Relaxed point defects in Zr7AlInRh (P4/mmm)

Each is one defect in a periodic cell, named by the atoms that it adds and removes. Nearby atoms may have rearranged, and its site needn't be the most stable one. Unless it was free, the lattice is the bulk crystal's, which may come from another functional.

One In vacancy (Al10In9Rh10Zr70, net moment 4 μB), relaxed in r2SCAN:
99
Lattice="-4.4312 -8.8623 0 -8.8623 4.4312 0 -13.2935 -8.8623 -21.2141" pbc="T T T"
Zr -17.724 -15.513 -21.209
Zr -24.375 -13.293 -21.209
Zr -19.939 -13.293 -21.205
Zr -15.508 -13.294 -21.207
Zr -22.157 -11.079 -21.205
Zr -17.724 -11.077 -21.205
Zr -19.942 -8.862 -21.205
Zr -15.506 -8.863 -21.208
Zr -22.156 -6.643 -21.209
Zr -17.725 -6.647 -21.207
Al -22.162 -13.298 -19.023
Al -17.721 -13.3 -19.023
Zr -24.371 -11.083 -19.043
Zr -19.94 -11.079 -19.038
Zr -15.51 -11.076 -19.043
Al -22.16 -8.858 -19.023
Al -17.72 -8.86 -19.023
Al -13.295 -8.863 -19.004
Zr -19.944 -6.648 -19.044
Zr -15.507 -6.646 -19.044
Zr -19.935 -13.299 -16.907
Zr -15.509 -13.294 -16.906
Zr -22.162 -11.085 -16.908
Zr -17.719 -11.073 -16.908
Zr -13.299 -11.081 -16.905
Zr -19.947 -8.856 -16.908
Zr -15.512 -8.858 -16.905
Zr -17.725 -6.648 -16.907
Zr -13.291 -6.645 -16.905
Zr -19.94 -4.436 -16.904
In -13.298 -13.284 -14.61
Zr -19.941 -11.08 -14.618
Zr -15.517 -11.082 -14.608
In -17.714 -8.859 -14.609
Zr -19.938 -6.657 -14.609
Zr -15.51 -6.643 -14.607
Zr -11.072 -6.648 -14.606
In -17.737 -4.437 -14.609
In -13.29 -4.444 -14.609
Zr -17.73 -11.089 -12.382
Zr -13.292 -11.093 -12.376
Zr -19.931 -8.866 -12.383
Zr -15.524 -8.865 -12.373
Zr -11.064 -8.862 -12.373
Zr -17.725 -6.648 -12.387
Zr -13.295 -6.631 -12.37
Zr -8.857 -6.637 -12.382
Zr -15.52 -4.428 -12.383
Zr -11.077 -4.431 -12.389
Rh -13.294 -8.863 -10.661
Rh -15.513 -11.077 -10.632
Rh -11.079 -11.081 -10.628
Rh -17.716 -8.864 -10.617
Rh -8.871 -8.861 -10.616
Rh -15.51 -6.644 -10.63
Rh -11.075 -6.648 -10.632
Rh -13.295 -4.44 -10.618
Rh -8.861 -4.422 -10.615
Rh -15.508 -2.214 -10.596
Zr -15.507 -8.86 -8.856
Zr -11.079 -8.863 -8.856
Zr -17.724 -6.647 -8.85
Zr -13.291 -6.647 -8.856
Zr -8.865 -6.646 -8.852
Zr -11.077 -4.432 -8.85
Zr -13.289 -2.216 -8.852
Zr -8.863 -2.213 -8.858
Zr -15.509 -4.434 -8.85
Zr -6.646 -4.429 -8.85
In -13.293 -8.862 -6.617
In -8.861 -8.861 -6.616
Zr -15.507 -6.646 -6.611
Zr -11.08 -6.647 -6.611
Zr -6.646 -6.645 -6.616
In -13.292 -4.429 -6.615
In -8.861 -4.431 -6.615
Zr -11.075 -2.211 -6.611
Zr -6.648 -2.211 -6.611
In -13.293 0.001 -6.616
Zr -6.647 -8.86 -4.298
Zr -13.294 -6.645 -4.299
Zr -8.862 -6.645 -4.297
Zr -11.077 -4.431 -4.3
Zr -6.645 -4.432 -4.298
Zr -13.294 -2.215 -4.297
Zr -8.861 -2.216 -4.298
Zr -4.431 -2.214 -4.298
Zr -11.077 0 -4.299
Zr -6.646 0.001 -4.299
Zr -11.077 -6.645 -2.159
Zr -6.647 -6.646 -2.157
Al -13.293 -4.43 -2.17
Al -8.862 -4.43 -2.169
Al -4.431 -4.43 -2.169
Zr -11.078 -2.214 -2.16
Zr -6.647 -2.214 -2.158
Zr -2.215 -2.215 -2.16
Al -8.862 0.001 -2.169
Al -4.43 0.001 -2.169
